Relaxed structures: Cmc21 WP2(010) on P21/m Ta2Se3(10-1)

6 cells of WP2(010) on 3 of Ta2Se3(10-1), with [100] along [101]; the film is strained by +4.2% and +3.0% in the plane and −1.7% along its normal. The learned potential PET-MAD placed the film on the substrate, for up to three pairs of terminations. DFT then relaxed up to 6 Å on each side of the interface, with the rest of the substrate held and the rest of the film rigid, and the same atoms of each slab alone.

The interface (72 P, 36 Se, 24 Ta and 36 W atoms), relaxed in r2SCAN+rVV10:
168
Lattice="0 9.912 0 -10.2449 0 0 0 0 40.32" pbc="T T F"
Se -7.679 6.409 6.684
Se -4.264 6.409 6.684
Se -0.85 6.409 6.684
Se -9.386 9.642 6.815
Se -5.971 9.642 6.815
Se -2.556 9.642 6.815
Se -9.386 3.419 7.11
Se -5.971 3.419 7.11
Se -2.556 3.419 7.11
Ta -7.678 1.585 7.632
Ta -4.263 1.585 7.632
Ta -0.848 1.585 7.632
Ta -7.682 8.292 8.398
Ta -4.267 8.292 8.398
Ta -0.852 8.292 8.398
Ta -9.389 5.808 8.509
Ta -5.974 5.808 8.509
Ta -2.559 5.808 8.509
Ta -9.387 2.616 9.648
Ta -5.973 2.616 9.648
Ta -2.558 2.616 9.648
Se -7.679 0.7 9.975
Se -4.264 0.7 9.975
Se -0.849 0.7 9.975
Se -9.389 7.702 10.183
Se -5.974 7.702 10.183
Se -2.559 7.702 10.183
Se -7.679 4.604 10.284
Se -4.264 4.604 10.284
Se -0.849 4.604 10.284
Se -5.946 2.511 12.545
Se -2.561 2.512 12.604
Se -9.384 2.495 12.675
Se -4.198 9.238 12.697
Se -0.871 9.287 12.707
Se -7.741 9.241 12.812
Se -5.977 6.335 12.942
Se -9.426 6.276 13.098
Se -2.516 6.304 13.08
Ta -4.271 4.477 13.315
Ta -7.661 4.444 13.358
Ta -0.861 4.408 13.503
Ta -7.439 1.312 14.339
Ta -4.281 1.261 14.356
Ta -1.034 1.273 14.381
Ta -2.493 8.614 14.541
Ta -5.892 8.688 14.463
Ta -9.592 8.542 14.555
Ta -5.971 5.448 15.325
Ta -2.62 5.45 15.539
Ta -9.331 5.446 15.562
Se -4.301 3.556 15.745
Se -7.617 3.562 15.836
Se -9.357 0.68 15.962
Se -0.887 3.595 16.008
Se -7.635 7.418 16.073
Se -4.32 7.39 16.055
Se -2.593 0.597 16.227
Se -5.934 0.568 16.271
Se -0.87 7.351 16.358
P -8.859 5.478 18.313
P -3.47 5.468 18.321
P -8.706 2.222 18.483
P -3.582 2.254 18.455
P -3.545 8.842 18.501
P -8.682 8.865 18.494
W -4.943 0.587 19.62
W -4.948 3.888 19.649
P -6.945 5.51 19.602
W -4.939 7.134 19.612
W -10.094 7.21 19.604
W -10.081 0.574 19.689
P -6.889 2.245 19.74
W -10.101 3.835 19.662
P -1.795 5.518 19.742
P -6.87 8.809 19.747
P -1.79 2.223 19.755
P -1.766 8.853 19.777
P -4.351 2.226 21.349
P -9.484 5.537 21.323
P -4.354 5.538 21.338
P -4.361 8.815 21.325
P -9.466 2.218 21.379
P -9.47 8.816 21.355
W -7.517 0.568 21.539
W -7.544 3.885 21.517
W -7.544 7.158 21.514
W -2.415 7.179 21.545
W -2.411 0.573 21.562
W -2.418 3.873 21.552
P -6.016 2.226 22.73
P -0.896 2.224 22.747
P -6.023 5.527 22.714
P -0.89 5.53 22.73
P -6.013 8.822 22.726
P -0.891 8.829 22.743
P -8.551 0.553 23.867
P -3.429 0.553 23.867
P -8.551 3.857 23.867
P -3.429 3.857 23.867
P -8.551 7.161 23.867
P -3.429 7.161 23.867
W -10.081 2.234 25.003
W -4.958 2.234 25.003
W -10.081 5.538 25.003
W -4.958 5.538 25.003
W -10.081 8.842 25.003
W -4.958 8.842 25.003
P -6.891 0.593 25.281
P -1.769 0.593 25.281
P -6.891 3.897 25.281
P -1.769 3.897 25.281
P -6.891 7.201 25.281
P -1.769 7.201 25.281
P -9.455 0.59 26.778
P -4.332 0.59 26.778
P -9.455 3.894 26.778
P -4.332 3.894 26.778
P -9.455 7.198 26.778
P -4.332 7.198 26.778
W -7.523 2.233 27.055
W -2.4 2.233 27.055
W -7.523 5.537 27.055
W -2.4 5.537 27.055
W -7.523 8.841 27.055
W -2.4 8.841 27.055
P -5.993 0.546 28.193
P -0.871 0.546 28.193
P -5.993 3.85 28.193
P -0.871 3.85 28.193
P -5.993 7.154 28.193
P -0.871 7.154 28.193
P -8.577 2.219 29.35
P -3.455 2.219 29.35
P -8.577 5.523 29.35
P -3.455 5.523 29.35
P -8.577 8.827 29.35
P -3.455 8.827 29.35
W -10.093 0.56 30.522
W -4.971 0.56 30.522
W -10.093 3.864 30.522
W -4.971 3.864 30.522
W -10.093 7.168 30.522
W -4.971 7.168 30.522
P -6.876 2.214 30.691
P -1.753 2.214 30.691
P -6.876 5.518 30.691
P -1.753 5.518 30.691
P -6.876 8.822 30.691
P -1.753 8.822 30.691
W -7.514 0.561 32.361
W -2.392 0.561 32.361
P -9.487 2.216 32.402
P -4.364 2.216 32.402
W -7.514 3.865 32.361
W -2.392 3.865 32.361
P -9.487 5.52 32.402
P -4.364 5.52 32.402
W -7.514 7.169 32.361
W -2.392 7.169 32.361
P -9.487 8.824 32.402
P -4.364 8.824 32.402
P -6.214 2.216 33.676
P -1.091 2.216 33.676
P -6.214 5.52 33.676
P -1.091 5.52 33.676
P -6.214 8.824 33.676
P -1.091 8.824 33.676

The strained slab of Cmc21 WP2(010) alone (72 P and 36 W atoms), relaxed in r2SCAN+rVV10:
108
Lattice="0 9.912 0 -10.2449 0 0 0 0 28.8" pbc="T T F"
P -8.717 2.2 6.76
P -3.594 2.2 6.76
P -8.717 5.504 6.76
P -3.594 5.504 6.76
P -8.717 8.808 6.76
P -3.594 8.808 6.76
W -10.07 0.548 8.005
W -4.947 0.548 8.005
W -10.07 3.853 8.005
W -4.947 3.853 8.005
W -10.07 7.157 8.005
W -4.947 7.157 8.005
P -6.921 2.201 8.103
P -1.799 2.201 8.103
P -6.921 5.505 8.103
P -1.799 5.505 8.103
P -6.921 8.809 8.103
P -1.799 8.809 8.103
P -9.476 2.2 9.72
P -4.353 2.2 9.72
P -9.476 5.504 9.72
P -4.353 5.504 9.72
P -9.476 8.808 9.72
P -4.353 8.808 9.72
W -7.534 0.547 9.91
W -2.412 0.547 9.91
W -7.534 3.851 9.91
W -2.412 3.851 9.91
W -7.534 7.155 9.91
W -2.412 7.155 9.91
P -6.012 2.202 11.107
P -0.89 2.202 11.107
P -6.012 5.506 11.107
P -0.89 5.506 11.107
P -6.012 8.81 11.107
P -0.89 8.81 11.107
P -8.544 0.534 12.24
P -3.422 0.534 12.24
P -8.544 3.838 12.24
P -3.422 3.838 12.24
P -8.544 7.142 12.24
P -3.422 7.142 12.24
W -10.074 2.216 13.376
W -4.952 2.216 13.376
W -10.074 5.519 13.376
W -4.952 5.519 13.376
W -10.074 8.823 13.376
W -4.952 8.823 13.376
P -6.885 0.575 13.654
P -1.762 0.575 13.654
P -6.885 3.879 13.654
P -1.762 3.879 13.654
P -6.885 7.183 13.654
P -1.762 7.183 13.654
P -9.448 0.572 15.151
P -4.326 0.572 15.151
P -9.448 3.876 15.151
P -4.326 3.876 15.151
P -9.448 7.18 15.151
P -4.326 7.18 15.151
W -7.516 2.214 15.428
W -2.394 2.214 15.428
W -7.516 5.518 15.428
W -2.394 5.518 15.428
W -7.516 8.822 15.428
W -2.394 8.822 15.428
P -5.986 0.527 16.566
P -0.864 0.527 16.566
P -5.986 3.831 16.566
P -0.864 3.831 16.566
P -5.986 7.135 16.566
P -0.864 7.135 16.566
P -8.571 2.201 17.723
P -3.448 2.201 17.723
P -8.571 5.505 17.723
P -3.448 5.505 17.723
P -8.571 8.809 17.723
P -3.448 8.809 17.723
W -10.086 0.542 18.895
W -4.964 0.542 18.895
W -10.086 3.846 18.895
W -4.964 3.846 18.895
W -10.086 7.15 18.895
W -4.964 7.15 18.895
P -6.869 2.196 19.064
P -1.747 2.196 19.064
P -6.869 5.5 19.064
P -1.747 5.5 19.064
P -6.869 8.804 19.064
P -1.747 8.804 19.064
W -7.508 0.542 20.733
W -2.386 0.542 20.733
W -7.508 3.846 20.733
W -2.386 3.846 20.733
W -7.508 7.15 20.733
W -2.386 7.15 20.733
P -9.48 2.198 20.775
P -4.358 2.198 20.775
P -9.48 5.502 20.775
P -4.358 5.502 20.775
P -9.48 8.806 20.775
P -4.358 8.806 20.775
P -6.207 2.198 22.049
P -1.085 2.198 22.049
P -6.207 5.502 22.049
P -1.085 5.502 22.049
P -6.207 8.806 22.049
P -1.085 8.806 22.049
